Relaxed surfaces of Pd2HfAu3 (P4/mmm)

Miller indices refer to the conventional cell with roughly a = 4.0 Å, c = 12.3 Å. A slab's termination, or an adsorbate's site, needn't be the most stable one. Unless it was free, the lattice is the bulk crystal's, which may come from another functional.

A (001) slab (6 Au, 2 Hf and 4 Pd atoms), relaxed in r2SCAN with the first 4 atoms held:
12
Lattice="4.0043 0 0 0 4.0043 0 0 0 25.4148" pbc="T T F"
Hf 0 0 11.844
Pd 2.002 2.002 11.878
Pd 2.002 0 13.836
Pd 0 2.002 13.836
Au 0 0 7.534
Au 2.002 2.002 7.62
Au 2.002 0 9.775
Au 0 2.002 9.775
Pd 2.002 2.002 15.738
Hf 0 0 15.896
Au 2.002 0 17.936
Au 0 2.002 17.936
